Relaxed point defects in Bi4Cu4S9 (Pnma)

Each is one defect in a periodic cell, named by the atoms that it adds and removes. Nearby atoms may have rearranged, and its site needn't be the most stable one. Unless it was free, the lattice is the bulk crystal's, which may come from another functional.

Bi in place of one Cu atom (Bi49Cu47S108, charge +1, atomic moments summing to 0.7 μB), relaxed in r2SCAN:
204
Lattice="0 0 -11.6162 0 -11.7712 0 -31.8959 0 0" pbc="T T T"
S -24.277 -8.725 -11.439
S -24.306 -4.913 -11.386
S -24.278 -1.096 -11.439
Cu -22.082 -8.822 -10.851
Cu -22.083 -0.991 -10.85
Cu -22.1 -4.906 -10.846
Cu -16.4 -8.829 -10.696
S -4.588 -8.826 -10.692
Cu -16.4 -4.905 -10.691
S -4.588 -4.903 -10.691
Cu -16.404 -0.98 -10.696
S -4.587 -0.978 -10.692
S -11.032 -10.786 -10.49
S -11.033 -6.863 -10.49
S -11.032 -2.939 -10.49
Cu -27.679 -10.791 -10.405
Bi -13.06 -8.821 -10.449
S -18.644 -4.912 -10.365
Bi -13.06 -4.897 -10.446
Bi -13.061 -0.973 -10.449
S -18.641 -8.832 -10.349
S -1.024 -8.824 -10.288
Cu -27.604 -6.844 -10.275
S -1.046 -4.9 -10.293
Cu -27.599 -2.96 -10.275
S -18.644 -0.989 -10.349
S -1.025 -0.982 -10.288
Bi -31.086 -10.788 -10.132
S -15.277 -10.792 -10.098
Bi -31.077 -6.855 -10.127
S -15.276 -6.868 -10.098
Bi -31.078 -2.947 -10.128
S -15.277 -2.942 -10.098
Bi -7.053 -8.82 -9.905
Bi -7.053 -4.896 -9.905
Bi -7.053 -0.972 -9.905
Cu -25.709 -8.774 -9.768
Cu -25.707 -1.023 -9.766
S -28.879 -8.803 -9.71
Cu -25.733 -4.9 -9.702
S -28.872 -0.999 -9.709
S -21.73 -10.792 -9.607
S -21.715 -6.868 -9.59
S -28.845 -4.901 -9.625
S -21.714 -2.946 -9.592
S -25.948 -10.783 -8.885
Bi -3.487 -10.782 -8.902
Bi -3.487 -6.86 -8.905
Bi -3.487 -2.934 -8.907
S -9.898 -10.795 -8.688
S -25.898 -6.861 -8.696
S -9.897 -6.872 -8.688
S -25.896 -2.939 -8.69
S -9.897 -2.948 -8.688
Bi -19.306 -10.799 -8.546
Bi -19.296 -6.867 -8.515
Bi -19.295 -2.962 -8.515
S -5.887 -10.789 -7.835
S -12.847 -8.829 -7.779
S -5.886 -6.866 -7.834
S -12.846 -4.905 -7.778
S -5.886 -2.943 -7.835
S -12.847 -0.982 -7.779
Bi -22.858 -8.746 -7.668
Bi -22.854 -1.071 -7.671
Cu -9.768 -8.834 -7.633
Cu -9.767 -4.91 -7.633
Cu -9.767 -0.986 -7.633
Bi -22.947 -4.908 -7.503
S -31.288 -10.791 -7.317
Bi -15.042 -10.794 -7.328
S -31.304 -6.867 -7.341
Bi -15.04 -6.871 -7.328
S -31.302 -2.938 -7.339
Bi -15.041 -2.944 -7.329
S -27.151 -10.788 -7.171
S -16.902 -8.828 -7.158
S -16.902 -4.906 -7.158
S -16.902 -0.984 -7.159
Cu -11.63 -10.79 -7.128
Bi -29.142 -8.815 -7.063
S -2.768 -8.825 -7.074
Cu -11.629 -6.867 -7.128
S -2.766 -4.898 -7.074
Cu -11.629 -2.943 -7.128
Bi -29.149 -1 -7.062
S -2.773 -0.973 -7.073
Bi -29.083 -4.911 -6.979
S -27.062 -6.875 -6.92
S -27.062 -2.941 -6.918
S -20.45 -8.795 -6.757
S -20.445 -1.023 -6.759
Cu -0.537 -0.988 -6.754
Cu -0.53 -8.823 -6.749
S -20.483 -4.908 -6.733
Cu -0.529 -4.904 -6.738
Cu -6.23 -8.828 -6.57
Cu -6.23 -4.904 -6.57
Cu -6.229 -0.979 -6.57
S -8.399 -8.824 -5.892
S -8.398 -4.9 -5.891
S -8.398 -0.976 -5.892
S -23.166 -10.795 -5.843
S -23.502 -6.873 -5.749
S -23.505 -2.942 -5.748
Cu -25.69 -6.739 -5.128
Cu -25.691 -3.082 -5.127
Cu -31.277 -10.791 -4.86
S -11.381 -10.787 -4.885
Cu -31.479 -6.868 -4.871
S -11.382 -6.863 -4.884
Cu -31.479 -2.94 -4.871
S -11.381 -2.94 -4.884
Bi -25.565 -10.794 -4.67
S -4.92 -8.826 -4.681
S -4.917 -4.901 -4.683
S -4.92 -0.976 -4.68
Bi -2.878 -10.783 -4.641
Bi -2.893 -6.858 -4.644
Bi -2.894 -2.939 -4.644
S -29.018 -10.795 -4.484
S -14.966 -10.788 -4.469
Cu -20.247 -8.783 -4.499
S -29.242 -6.868 -4.517
S -14.965 -6.872 -4.469
Cu -20.263 -4.905 -4.489
S -29.243 -2.944 -4.514
S -14.964 -2.934 -4.469
Cu -20.245 -1.026 -4.501
S -0.633 -8.872 -4.293
Bi -16.807 -8.824 -4.32
Bi -16.802 -4.901 -4.315
S -0.698 -4.905 -4.294
Bi -16.806 -0.98 -4.319
S -0.635 -0.94 -4.295
Bi -8.92 -10.783 -4.094
Bi -8.921 -6.861 -4.095
Bi -8.921 -2.934 -4.095
Cu -21.929 -10.786 -3.995
Cu -22.143 -6.864 -3.987
Cu -22.144 -2.937 -3.987
S -19.061 -10.789 -3.866
S -19.029 -6.855 -3.854
S -19.029 -2.953 -3.852
S -26.041 -4.91 -3.746
S -26.141 -8.405 -3.611
S -26.13 -1.411 -3.603
Bi -12.489 -8.821 -3.095
Bi -12.487 -4.896 -3.092
Bi -12.488 -0.972 -3.095
S -21.992 -8.819 -2.918
S -6.06 -8.833 -2.881
S -21.998 -4.9 -2.931
S -6.046 -4.91 -2.876
S -21.99 -0.982 -2.921
S -6.059 -0.986 -2.879
Bi -28.48 -4.911 -2.725
Bi -28.567 -8.767 -2.619
Bi -28.562 -1.056 -2.618
S -3.109 -10.79 -1.968
S -10.087 -8.828 -2.027
S -3.1 -6.871 -1.969
S -10.087 -4.903 -2.025
S -3.099 -2.941 -1.968
S -10.087 -0.98 -2.027
Cu -6.195 -10.795 -1.83
Cu -6.194 -6.872 -1.829
Cu -6.195 -2.948 -1.829
Bi -24.854 -6.798 -1.62
Bi -24.85 -3.031 -1.621
Bi -24.726 -10.798 -1.483
S -16.587 -8.828 -1.531
Bi -0.916 -8.831 -1.53
S -16.576 -4.904 -1.532
Bi -0.919 -4.907 -1.516
S -16.587 -0.979 -1.531
Bi -0.918 -0.982 -1.531
S -30.933 -10.792 -1.333
S -13.201 -10.784 -1.27
Cu -4.333 -8.829 -1.319
S -30.944 -6.872 -1.339
S -13.201 -6.862 -1.269
Cu -4.324 -4.905 -1.317
S -30.946 -2.94 -1.338
S -13.2 -2.934 -1.269
Cu -4.331 -0.98 -1.319
Bi -18.783 -10.796 -1.221
Bi -18.787 -6.863 -1.203
Bi -18.788 -2.958 -1.202
S -20.821 -8.823 -1.146
S -20.841 -4.908 -1.14
S -20.822 -0.992 -1.147
S -27.283 -10.788 -0.992
Cu -15.439 -10.79 -0.937
Cu -15.438 -6.866 -0.938
S -27.342 -6.823 -0.871
S -27.338 -2.992 -0.871
Cu -15.438 -2.943 -0.938
Cu -9.729 -10.789 -0.765
Cu -9.729 -6.866 -0.766
Cu -9.729 -2.941 -0.765
S -7.562 -10.785 -0.088
S -7.562 -6.861 -0.088
S -7.562 -2.938 -0.088

Bi in place of one Cu atom (Bi49Cu47S108, charge -1, atomic moments summing to 0.7 μB), relaxed in r2SCAN:
204
Lattice="0 0 -11.6162 0 -11.7712 0 -31.8959 0 0" pbc="T T T"
S -24.207 -8.698 -11.611
S -24.282 -0.922 -11.496
S -24.297 -4.834 -11.44
Cu -22.062 -8.739 -10.857
Cu -22.109 -4.818 -10.851
Cu -22.107 -0.914 -10.839
S -4.62 -8.916 -10.699
Cu -16.368 -8.816 -10.683
S -4.661 -4.969 -10.687
Cu -16.379 -4.892 -10.678
Cu -16.375 -0.971 -10.679
S -4.611 -1.04 -10.691
S -11.025 -10.794 -10.487
S -11.026 -6.872 -10.488
S -11.024 -2.947 -10.487
Bi -13.059 -8.838 -10.437
S -1.358 -5.172 -10.351
Bi -13.056 -4.911 -10.434
S -18.621 -4.847 -10.377
S -18.614 -0.953 -10.352
Bi -13.058 -0.99 -10.437
S -18.605 -8.769 -10.34
Cu -27.601 -6.778 -10.28
Cu -27.691 -3.033 -10.284
S -1.082 -0.951 -10.262
S -1.034 -8.949 -10.246
Bi -31.018 -10.889 -10.087
S -15.262 -10.773 -10.079
Cu -27.221 -10.397 -10.096
Bi -31.163 -6.925 -10.1
S -15.256 -6.843 -10.083
S -15.253 -2.925 -10.083
Bi -31.291 -3.08 -10.026
Bi -7.072 -8.893 -9.895
Bi -7.111 -4.974 -9.895
Bi -7.071 -1.037 -9.908
S -28.922 -8.656 -9.767
Cu -25.44 -8.54 -9.784
Cu -25.615 -4.672 -9.673
S -29.277 -1.397 -9.703
S -21.656 -10.708 -9.596
S -21.708 -6.782 -9.607
S -28.951 -4.923 -9.615
S -21.727 -2.869 -9.59
Cu -25.406 -0.697 -9.574
Bi -3.483 -10.846 -8.874
Bi -3.519 -6.915 -8.928
Bi -3.535 -3.019 -8.899
S -26.015 -2.695 -8.76
S -9.882 -10.799 -8.691
S -25.03 -10.447 -8.672
S -9.885 -6.878 -8.691
S -25.911 -6.671 -8.731
S -9.879 -2.95 -8.692
Bi -19.257 -10.724 -8.517
Bi -19.318 -6.792 -8.509
Bi -19.331 -2.888 -8.515
S -27.893 -11.061 -7.968
S -5.965 -6.928 -7.86
S -5.921 -10.843 -7.844
S -12.82 -8.831 -7.772
S -12.811 -4.902 -7.772
S -5.946 -3.003 -7.847
S -12.818 -0.986 -7.773
Bi -22.788 -8.799 -7.619
Cu -9.775 -8.836 -7.628
Cu -9.779 -4.911 -7.627
Cu -9.77 -0.988 -7.628
Bi -22.854 -0.937 -7.571
Bi -22.972 -4.873 -7.485
S -31.498 -10.869 -7.3
Bi -15.009 -10.776 -7.297
S -31.342 -6.911 -7.309
Bi -15.016 -6.847 -7.305
S -31.522 -3.137 -7.261
Bi -15.024 -2.927 -7.303
S -16.845 -8.817 -7.156
S -16.876 -4.897 -7.151
S -16.863 -0.975 -7.151
Cu -11.606 -10.792 -7.125
Bi -29.23 -8.942 -7.1
S -2.825 -8.867 -7.061
Cu -11.61 -6.867 -7.124
S -2.914 -4.997 -7.065
Cu -11.601 -2.942 -7.123
S -2.893 -1.052 -7.061
Bi -29.03 -4.984 -6.984
Bi -29.427 -1.185 -6.997
S -27.034 -6.903 -6.924
S -27.086 -2.852 -6.906
Cu -0.672 -1.166 -6.754
S -20.308 -8.763 -6.735
Cu -0.586 -8.835 -6.682
Cu -0.702 -5.106 -6.668
S -20.483 -4.847 -6.726
S -20.385 -0.942 -6.733
Cu -6.273 -8.884 -6.588
Cu -6.269 -4.975 -6.586
Cu -6.253 -1.035 -6.58
Bi -26.012 -10.695 -6.125
S -8.427 -8.842 -5.874
S -8.424 -4.916 -5.875
S -8.414 -0.991 -5.877
S -23.196 -10.718 -5.765
S -23.495 -6.823 -5.734
S -23.517 -2.874 -5.74
Cu -25.68 -6.763 -5.061
Cu -25.706 -2.927 -5.064
S -11.387 -10.801 -4.877
S -11.388 -6.874 -4.876
S -11.384 -2.95 -4.875
Cu -31.261 -10.718 -4.85
Cu -31.431 -6.92 -4.847
Cu -31.487 -2.944 -4.769
S -4.953 -8.903 -4.694
S -4.95 -4.984 -4.687
S -4.935 -1.063 -4.682
Bi -2.887 -10.887 -4.601
Bi -2.914 -6.975 -4.602
Bi -2.885 -3.064 -4.583
S -29.014 -10.767 -4.521
S -14.946 -10.747 -4.457
Cu -20.17 -8.732 -4.482
S -29.188 -6.878 -4.484
S -14.948 -6.837 -4.459
Cu -20.241 -4.833 -4.486
S -14.938 -2.896 -4.462
Cu -20.24 -0.982 -4.48
S -29.239 -2.896 -4.443
Bi -16.804 -8.798 -4.299
S -0.703 -4.952 -4.265
Bi -16.797 -4.873 -4.293
Bi -16.803 -0.954 -4.293
S -0.643 -0.927 -4.271
S -0.674 -8.88 -4.243
Bi -8.923 -10.8 -4.073
Bi -8.924 -6.877 -4.072
Bi -8.918 -2.948 -4.075
Cu -21.936 -10.714 -3.965
Cu -22.135 -6.779 -3.981
Cu -22.158 -2.849 -3.981
S -19.013 -10.755 -3.827
S -18.984 -6.783 -3.832
S -26.07 -4.843 -3.791
S -18.985 -2.898 -3.832
S -25.957 -8.662 -3.629
S -26.002 -1.027 -3.649
Bi -12.501 -8.839 -3.092
Bi -12.499 -4.912 -3.09
Bi -12.501 -0.988 -3.093
S -6.109 -8.914 -2.905
S -21.916 -8.74 -2.937
S -6.104 -4.99 -2.898
S -21.958 -4.817 -2.941
S -6.099 -1.07 -2.9
S -21.958 -0.909 -2.907
Bi -28.388 -8.779 -2.651
Bi -28.468 -4.893 -2.693
Bi -28.419 -0.981 -2.658
S -3.156 -10.877 -1.95
S -10.099 -8.85 -2.022
S -10.098 -4.923 -2.018
S -10.101 -0.999 -2.023
S -3.173 -6.96 -1.95
S -3.156 -3.033 -1.943
Cu -6.196 -10.882 -1.835
Cu -6.198 -6.96 -1.829
Cu -6.201 -3.035 -1.827
Bi -24.874 -10.722 -1.679
Bi -24.848 -6.749 -1.735
Bi -24.867 -2.876 -1.644
S -16.556 -8.813 -1.527
S -16.537 -4.885 -1.53
Bi -0.907 -1.062 -1.488
S -16.551 -0.964 -1.526
Bi -0.924 -8.915 -1.449
Bi -0.967 -5.015 -1.448
S -30.958 -10.874 -1.308
S -13.188 -10.79 -1.261
Cu -4.392 -8.923 -1.324
S -30.976 -6.965 -1.308
S -13.188 -6.87 -1.264
Cu -4.396 -4.998 -1.315
S -13.186 -2.942 -1.262
Cu -4.387 -1.072 -1.32
Bi -18.767 -10.733 -1.174
Bi -18.766 -6.78 -1.164
S -31.001 -3.043 -1.243
Bi -18.777 -2.889 -1.155
S -20.775 -8.758 -1.142
S -20.824 -4.844 -1.133
S -20.807 -0.942 -1.118
Cu -15.429 -10.78 -0.93
Cu -15.428 -6.857 -0.932
S -27.298 -6.778 -0.881
S -27.333 -2.95 -0.869
Cu -15.426 -2.931 -0.93
Cu -9.731 -10.802 -0.765
Cu -9.733 -6.878 -0.766
Cu -9.734 -2.952 -0.767
S -27.264 -10.733 -0.716
S -7.57 -10.853 -0.095
S -7.575 -6.931 -0.09
S -7.577 -2.996 -0.089

Bi in place of one S atom (Bi49Cu48S107, charge +1), relaxed in r2SCAN:
204
Lattice="0 0 -11.6162 0 -11.7712 0 -31.8959 0 0" pbc="T T T"
S -24.344 -8.797 -11.575
S -24.3 -4.898 -11.546
S -24.401 -0.979 -11.515
Cu -22.183 -8.828 -10.811
Cu -22.147 -4.908 -10.797
Cu -22.224 -0.986 -10.784
Cu -16.407 -8.826 -10.664
S -4.572 -8.818 -10.686
Cu -16.42 -4.905 -10.668
S -4.575 -4.897 -10.686
Cu -16.41 -0.983 -10.665
S -4.574 -0.97 -10.687
S -11.034 -10.787 -10.485
S -11.032 -6.864 -10.485
S -11.033 -2.938 -10.485
Cu -27.62 -10.705 -10.37
Bi -13.066 -8.821 -10.428
Cu -27.607 -6.692 -10.36
Bi -13.065 -4.898 -10.426
Cu -27.616 -3.206 -10.368
Bi -13.067 -0.975 -10.429
S -0.979 -8.865 -10.275
S -18.651 -8.826 -10.319
S -18.664 -4.908 -10.32
S -0.981 -4.878 -10.287
Cu -26.282 -1.169 -10.266
S -18.655 -0.991 -10.312
S -0.975 -0.965 -10.277
Bi -31.03 -10.785 -10.13
S -15.28 -10.791 -10.08
Cu -26.11 -8.647 -10.143
Bi -31.062 -6.88 -10.132
S -15.28 -6.863 -10.079
Bi -31.055 -2.943 -10.143
S -15.28 -2.946 -10.08
Bi -7.041 -8.818 -9.905
Bi -7.043 -4.893 -9.905
Bi -7.041 -0.969 -9.902
Cu -25.643 -4.906 -9.778
S -28.763 -8.785 -9.693
S -28.641 -0.974 -9.701
S -28.866 -4.933 -9.639
S -21.782 -10.789 -9.541
S -21.805 -6.875 -9.538
S -21.801 -2.947 -9.535
Bi -25.387 -10.828 -8.906
Bi -3.47 -10.776 -8.898
Bi -3.47 -6.851 -8.893
Bi -3.473 -2.93 -8.901
S -25.824 -2.929 -8.752
S -9.893 -10.795 -8.688
S -25.823 -6.882 -8.744
S -9.891 -6.872 -8.689
S -9.891 -2.947 -8.689
Bi -19.353 -10.803 -8.501
Bi -19.368 -6.871 -8.508
Bi -19.369 -2.945 -8.488
S -5.865 -10.786 -7.823
S -12.844 -8.828 -7.768
S -5.858 -6.862 -7.819
S -12.84 -4.906 -7.768
S -5.865 -2.94 -7.825
S -12.845 -0.982 -7.768
Cu -9.769 -8.834 -7.631
Cu -9.771 -4.91 -7.631
Cu -9.768 -0.986 -7.631
Bi -22.945 -4.897 -7.489
Bi -22.905 -8.829 -7.427
Bi -22.897 -0.984 -7.438
S -31.209 -10.787 -7.333
Bi -15.05 -10.793 -7.305
Bi -15.058 -6.869 -7.307
S -31.215 -6.849 -7.337
S -31.193 -2.906 -7.348
Bi -15.053 -2.947 -7.305
Cu -11.63 -10.79 -7.127
S -16.906 -8.829 -7.14
S -2.706 -8.81 -7.074
Cu -11.63 -6.866 -7.127
S -16.915 -4.905 -7.138
S -2.703 -4.881 -7.077
Cu -11.629 -2.943 -7.127
S -16.898 -0.984 -7.142
S -2.725 -0.968 -7.073
Bi -28.961 -8.954 -6.987
S -26.965 -6.89 -6.952
S -26.956 -2.99 -6.964
Bi -28.936 -1.027 -6.983
Bi -29.055 -4.985 -6.94
S -26.939 -10.822 -6.838
Cu -0.459 -8.831 -6.756
Cu -0.453 -4.896 -6.767
S -20.451 -8.836 -6.688
S -20.496 -4.907 -6.705
S -20.427 -0.972 -6.677
Cu -0.487 -0.979 -6.746
Cu -6.227 -8.826 -6.57
Cu -6.226 -4.903 -6.569
Cu -6.227 -0.979 -6.569
S -8.396 -8.823 -5.891
S -8.396 -4.901 -5.891
S -8.396 -0.976 -5.89
S -23.487 -6.859 -5.666
S -23.479 -2.959 -5.662
S -23.439 -10.792 -5.625
Cu -25.668 -2.94 -5.054
Cu -25.671 -6.869 -5.05
Cu -31.481 -10.789 -4.881
Cu -25.629 -10.795 -4.948
S -11.383 -10.787 -4.881
Cu -31.386 -6.866 -4.889
S -11.384 -6.863 -4.88
Cu -31.391 -2.944 -4.903
S -11.383 -2.939 -4.881
S -4.915 -8.824 -4.68
S -4.915 -4.898 -4.68
S -4.916 -0.976 -4.68
Bi -2.891 -10.787 -4.642
S -29.14 -6.869 -4.569
Bi -2.89 -6.863 -4.642
S -29.144 -2.935 -4.578
Bi -2.888 -2.935 -4.641
S -29.243 -10.787 -4.504
Cu -20.266 -4.905 -4.463
S -14.977 -10.788 -4.446
Cu -20.257 -8.824 -4.448
S -14.979 -6.866 -4.445
S -14.977 -2.936 -4.445
Cu -20.257 -0.985 -4.424
Bi -16.82 -8.823 -4.289
S -0.656 -8.802 -4.294
Bi -16.822 -4.899 -4.291
S -0.632 -4.899 -4.305
Bi -16.822 -0.977 -4.289
S -0.657 -0.998 -4.293
Bi -8.927 -10.784 -4.093
Bi -8.927 -6.86 -4.093
Bi -8.927 -2.937 -4.093
Cu -22.06 -10.789 -3.896
Cu -22.129 -6.862 -3.916
Cu -22.128 -2.937 -3.903
S -19.056 -10.789 -3.792
S -26.034 -8.812 -3.765
S -19.046 -6.864 -3.818
S -26.038 -4.894 -3.792
S -19.053 -2.945 -3.808
S -26.043 -1.003 -3.768
Bi -12.493 -8.82 -3.083
Bi -12.493 -4.895 -3.081
Bi -12.493 -0.972 -3.083
S -21.978 -8.82 -2.857
S -6.046 -8.833 -2.876
S -21.981 -4.902 -2.863
S -6.048 -4.909 -2.875
S -6.046 -0.986 -2.874
S -21.999 -0.98 -2.843
Bi -28.47 -8.848 -2.715
Bi -28.455 -4.92 -2.727
Bi -28.477 -0.98 -2.744
S -3.089 -10.79 -1.97
S -10.085 -8.827 -2.022
S -3.089 -6.866 -1.97
S -10.085 -4.903 -2.022
S -3.087 -2.945 -1.967
S -10.084 -0.98 -2.022
Bi -24.854 -10.768 -1.788
Cu -6.188 -10.795 -1.826
Cu -6.187 -6.871 -1.827
Bi -24.823 -6.837 -1.766
Bi -24.841 -2.958 -1.764
Cu -6.187 -2.948 -1.826
Bi -0.88 -4.904 -1.556
S -16.594 -8.83 -1.503
Bi -0.887 -8.83 -1.544
S -16.592 -4.902 -1.503
S -16.596 -0.98 -1.503
Bi -0.891 -0.984 -1.537
S -30.919 -2.943 -1.357
S -30.926 -10.79 -1.339
S -13.205 -10.783 -1.26
Cu -4.316 -8.828 -1.317
S -30.917 -6.869 -1.347
S -13.205 -6.86 -1.26
Cu -4.316 -4.905 -1.317
S -13.204 -2.934 -1.26
Cu -4.316 -0.98 -1.318
Bi -18.785 -6.871 -1.163
Bi -18.798 -2.951 -1.158
Bi -18.808 -10.798 -1.146
S -20.838 -8.818 -1.065
S -20.832 -4.913 -1.074
S -27.341 -10.782 -1.02
S -27.303 -6.844 -0.968
S -27.313 -2.96 -0.963
S -20.867 -0.995 -1.044
Cu -15.443 -10.792 -0.924
Cu -15.443 -6.867 -0.925
Cu -15.443 -2.942 -0.925
Cu -9.729 -10.789 -0.761
Cu -9.729 -6.865 -0.761
Cu -9.729 -2.942 -0.761
S -7.557 -10.783 -0.083
S -7.557 -6.859 -0.085
S -7.557 -2.936 -0.083

Bi in place of one S atom (Bi49Cu48S107, charge +3), relaxed in r2SCAN:
204
Lattice="0 0 -11.6162 0 -11.7712 0 -31.8959 0 0" pbc="T T T"
S -24.413 -8.82 -11.512
S -24.301 -4.906 -11.543
S -24.428 -0.992 -11.487
Cu -22.24 -8.826 -10.78
Cu -22.153 -4.907 -10.778
Cu -22.25 -0.984 -10.762
Cu -16.429 -8.829 -10.677
S -4.567 -8.819 -10.69
Cu -16.432 -4.909 -10.671
S -4.566 -4.897 -10.689
Cu -16.434 -0.983 -10.673
S -4.566 -0.971 -10.691
S -11.032 -10.78 -10.493
S -11.033 -6.857 -10.495
S -11.033 -2.93 -10.494
Cu -27.685 -10.787 -10.392
Bi -13.068 -8.805 -10.438
Cu -27.595 -6.649 -10.365
Bi -13.069 -4.878 -10.438
Cu -27.594 -3.198 -10.373
Bi -13.068 -0.955 -10.438
S -0.959 -8.851 -10.285
S -18.674 -8.838 -10.315
S -18.679 -4.914 -10.317
S -0.936 -4.897 -10.294
S -18.679 -0.995 -10.314
S -0.952 -0.956 -10.286
Bi -31.038 -6.863 -10.166
Bi -31.036 -2.945 -10.172
Cu -26.264 -1.164 -10.175
Bi -31.043 -10.782 -10.148
S -15.304 -10.8 -10.086
Cu -26.235 -8.661 -10.141
S -15.299 -6.873 -10.086
S -15.304 -2.95 -10.087
Bi -7.035 -8.818 -9.912
Bi -7.034 -4.894 -9.915
Bi -7.035 -0.971 -9.911
Cu -25.641 -4.909 -9.781
S -28.603 -8.805 -9.679
S -28.589 -1.004 -9.68
S -28.845 -4.919 -9.638
S -21.803 -10.79 -9.527
S -21.816 -6.875 -9.517
S -21.815 -2.944 -9.518
Bi -25.361 -10.801 -8.879
Bi -3.471 -10.777 -8.905
Bi -3.47 -6.855 -8.901
Bi -3.471 -2.929 -8.904
S -9.892 -10.792 -8.702
S -25.787 -6.873 -8.724
S -9.895 -6.869 -8.703
S -25.796 -2.945 -8.728
S -9.893 -2.945 -8.703
Bi -19.362 -10.804 -8.506
Bi -19.371 -6.877 -8.497
Bi -19.368 -2.957 -8.489
S -5.859 -10.788 -7.823
S -12.835 -8.824 -7.77
S -5.851 -6.862 -7.82
S -12.833 -4.9 -7.771
S -5.852 -2.94 -7.822
S -12.835 -0.976 -7.77
Cu -9.816 -8.83 -7.627
Cu -9.833 -4.906 -7.625
Cu -9.81 -0.983 -7.628
Bi -22.935 -4.903 -7.487
Bi -22.886 -8.815 -7.402
S -31.19 -6.864 -7.357
S -31.176 -2.916 -7.359
Bi -22.881 -1.001 -7.397
S -31.186 -10.783 -7.344
Bi -15.056 -10.788 -7.31
Bi -15.058 -6.864 -7.314
Bi -15.058 -2.939 -7.312
Cu -11.635 -10.789 -7.128
S -16.908 -8.824 -7.138
S -2.695 -8.813 -7.078
Cu -11.637 -6.865 -7.128
S -16.914 -4.901 -7.138
S -2.692 -4.889 -7.083
Cu -11.637 -2.94 -7.128
S -16.906 -0.978 -7.141
S -2.698 -0.969 -7.079
Bi -28.93 -8.92 -6.953
S -26.942 -6.866 -6.954
S -26.944 -2.985 -6.956
Bi -28.929 -1.014 -6.956
Bi -29.038 -4.958 -6.937
S -26.916 -10.813 -6.832
Cu -0.449 -8.829 -6.768
Cu -0.442 -4.902 -6.777
Cu -0.454 -0.975 -6.767
S -20.437 -8.835 -6.658
S -20.489 -4.911 -6.702
S -20.423 -0.985 -6.652
Cu -6.228 -8.826 -6.574
Cu -6.229 -4.903 -6.572
Cu -6.228 -0.981 -6.573
S -8.404 -8.822 -5.908
S -8.407 -4.899 -5.913
S -8.403 -0.977 -5.905
S -23.413 -10.788 -5.61
S -23.474 -6.853 -5.646
S -23.467 -2.964 -5.645
Cu -25.661 -6.866 -5.045
Cu -25.661 -2.942 -5.049
Cu -31.477 -10.789 -4.893
Cu -25.604 -10.797 -4.94
S -11.385 -10.782 -4.879
Cu -31.382 -6.865 -4.923
S -11.386 -6.858 -4.878
Cu -31.383 -2.943 -4.92
S -11.385 -2.934 -4.877
Bi -2.892 -10.783 -4.657
S -4.915 -8.825 -4.688
Bi -2.897 -6.865 -4.658
S -4.918 -4.898 -4.686
Bi -2.9 -2.93 -4.656
S -4.916 -0.973 -4.687
S -29.13 -6.882 -4.587
S -29.131 -2.938 -4.59
S -29.234 -10.791 -4.518
S -14.991 -10.786 -4.452
Cu -20.269 -4.905 -4.454
Cu -20.259 -8.824 -4.406
S -14.994 -6.867 -4.449
S -14.995 -2.933 -4.449
Cu -20.261 -0.985 -4.398
Bi -16.827 -8.819 -4.291
S -0.643 -8.802 -4.305
Bi -16.829 -4.899 -4.294
S -0.611 -4.903 -4.319
Bi -16.83 -0.976 -4.292
S -0.643 -1.003 -4.306
Bi -8.925 -10.784 -4.106
Bi -8.924 -6.858 -4.11
Bi -8.924 -2.938 -4.108
Cu -22.01 -10.789 -3.891
Cu -22.109 -6.87 -3.904
Cu -22.109 -2.938 -3.893
S -19.101 -10.789 -3.768
S -26.028 -8.811 -3.772
S -19.075 -6.864 -3.803
S -26.019 -4.9 -3.786
S -19.08 -2.946 -3.797
S -26.03 -1.003 -3.771
Bi -12.489 -8.816 -3.082
Bi -12.49 -4.891 -3.081
Bi -12.49 -0.967 -3.083
S -6.041 -8.832 -2.882
S -6.045 -4.908 -2.881
S -6.041 -0.985 -2.88
S -22.018 -8.82 -2.821
S -21.995 -4.905 -2.846
S -22.023 -0.982 -2.815
Bi -28.469 -8.848 -2.736
Bi -28.44 -4.922 -2.724
Bi -28.47 -0.985 -2.742
S -3.082 -10.789 -1.979
S -10.081 -8.825 -2.023
S -3.085 -6.865 -1.979
S -10.083 -4.902 -2.023
S -3.084 -2.944 -1.978
S -10.08 -0.979 -2.025
Bi -24.851 -10.793 -1.772
Cu -6.18 -10.793 -1.827
Cu -6.179 -6.87 -1.827
Bi -24.837 -2.972 -1.757
Cu -6.179 -2.947 -1.827
Bi -24.829 -6.854 -1.744
Bi -0.891 -8.828 -1.564
Bi -0.88 -4.903 -1.594
Bi -0.891 -0.978 -1.566
S -16.605 -8.832 -1.502
S -16.602 -4.902 -1.503
S -16.606 -0.975 -1.504
S -30.924 -10.788 -1.351
S -30.914 -6.862 -1.364
S -30.915 -2.942 -1.369
S -13.209 -10.782 -1.256
Cu -4.313 -8.827 -1.322
S -13.214 -6.86 -1.256
Cu -4.312 -4.903 -1.321
S -13.212 -2.934 -1.257
Cu -4.313 -0.98 -1.322
Bi -18.813 -6.877 -1.153
Bi -18.84 -10.802 -1.124
S -20.847 -4.914 -1.06
Bi -18.814 -2.957 -1.148
S -27.334 -10.795 -1.035
S -20.883 -8.82 -1.03
S -27.309 -6.84 -0.976
S -27.314 -2.973 -0.975
S -20.89 -1.001 -1.022
Cu -15.452 -10.787 -0.931
Cu -15.458 -6.865 -0.935
Cu -15.457 -2.934 -0.937
Cu -9.728 -10.789 -0.767
Cu -9.728 -6.865 -0.768
Cu -9.728 -2.942 -0.767
S -7.555 -10.781 -0.088
S -7.554 -6.857 -0.09
S -7.554 -2.935 -0.089
